Relaxed structures: P4/nmm SrHBr(001) on Pm-3m BaSnO3(100)

1 cell of SrHBr(001) on 1 of BaSnO3(100), with [010] along [010]; the film is strained by −2.1% and −2.1% in the plane and +3.1% along its normal. The learned potential PET-MAD placed the film on the substrate, for up to three pairs of terminations. DFT then relaxed up to 6 Å on each side of the interface, with the rest of the substrate held and the rest of the film rigid, and the same atoms of each slab alone.

The interface (5 Ba, 6 Br, 6 H, 15 O, 5 Sn and 6 Sr atoms), relaxed in r2SCAN+rVV10:
43
Lattice="4.1233 0 0 0 4.1233 0 0 0 56" pbc="T T F"
O 2.059 2.06 7.233
Ba 0.001 4.122 7.357
O 0 2.06 9.293
Sn 2.061 2.059 9.272
O 2.062 4.122 9.294
O 2.061 2.062 11.343
Ba 4.121 4.12 11.372
O 2.062 0 13.406
O 0 2.062 13.406
Sn 2.062 2.062 13.406
Ba 0 0 15.468
O 2.062 2.062 15.468
O 2.062 0 17.529
O 0 2.062 17.529
Sn 2.062 2.062 17.529
Ba 0 0 19.591
O 2.062 2.062 19.591
Sn 2.062 2.063 21.643
O 2.062 0.001 21.653
O 0.001 2.063 21.653
O 2.063 2.064 23.702
Ba 0.001 0.002 23.756
Sn 2.063 2.065 25.717
O 2.063 0.003 25.773
O 0.002 2.064 25.773
Br 2.071 2.079 28.632
Sr 0.011 0.019 29.752
H 2.073 0.02 31.148
H 0.011 2.082 31.148
Sr 2.073 2.082 32.535
Br 0.012 0.021 33.738
Br 2.073 2.083 35.989
Sr 0.012 0.021 37.2
H 2.075 0.02 38.598
H 0.01 2.083 38.599
Sr 2.073 2.083 39.997
Br 0.012 0.021 41.209
Br 2.073 2.083 43.459
Sr 0.006 0.023 44.685
H 2.071 0.021 46.072
H 0.01 2.087 46.072
Sr 2.073 2.085 47.449
Br 0.011 0.024 48.774

The strained slab of P4/nmm SrHBr(001) alone (6 Br, 6 H and 6 Sr atoms), relaxed in r2SCAN+rVV10:
18
Lattice="4.1233 0 0 0 4.1233 0 0 0 33.6" pbc="T T F"
Br 2.077 2.093 6.657
Sr 0.017 0.032 7.955
H 2.078 0.031 9.338
H 0.017 2.093 9.338
Sr 2.078 2.092 10.725
Br 0.017 0.029 11.935
Br 2.078 2.09 14.186
Sr 0.017 0.029 15.397
H 2.079 0.027 16.795
H 0.015 2.091 16.796
Sr 2.078 2.09 18.194
Br 0.017 0.029 19.406
Br 2.078 2.09 21.657
Sr 0.011 0.03 22.883
H 2.075 0.028 24.269
H 0.015 2.094 24.269
Sr 2.078 2.093 25.646
Br 0.016 0.032 26.972

The interface (5 Ba, 6 Br, 6 H, 15 O, 5 Sn and 6 Sr atoms), relaxed in r2SCAN+rVV10:
43
Lattice="4.1233 0 0 0 4.1233 0 0 0 56" pbc="T T F"
Sn 2.06 2.06 7.017
O 4.122 2.059 6.998
O 2.064 4.122 6.998
O 2.062 2.061 9.043
Ba 4.122 4.12 8.99
O 0.001 2.061 11.099
Sn 2.062 2.06 11.105
O 2.064 4.122 11.1
Ba 0 0 13.16
O 2.062 2.062 13.16
O 2.062 0 15.221
O 0 2.062 15.221
Sn 2.062 2.062 15.221
Ba 0 0 17.283
O 2.062 2.062 17.283
O 2.062 0 19.345
O 0 2.062 19.345
Sn 2.062 2.062 19.345
Ba 0.001 0 21.381
O 2.063 2.062 21.405
O 2.062 0.001 23.448
O 0.002 2.063 23.448
Sn 2.063 2.063 23.483
Ba 0 0.003 25.366
O 2.067 2.062 25.529
Br 0.11 4.118 28.773
Sr 2.171 2.057 29.974
H 0.11 2.057 31.368
H 2.171 4.118 31.368
Sr 0.11 4.118 32.751
Br 2.172 2.057 33.96
Br 0.11 4.118 36.211
Sr 2.172 2.056 37.422
H 0.112 2.055 38.82
H 2.171 4.119 38.821
Sr 0.11 4.118 40.219
Br 2.172 2.057 41.431
Br 0.11 4.118 43.681
Sr 2.166 2.058 44.907
H 0.107 2.056 46.294
H 2.17 4.122 46.294
Sr 0.11 4.12 47.671
Br 2.171 2.059 48.996
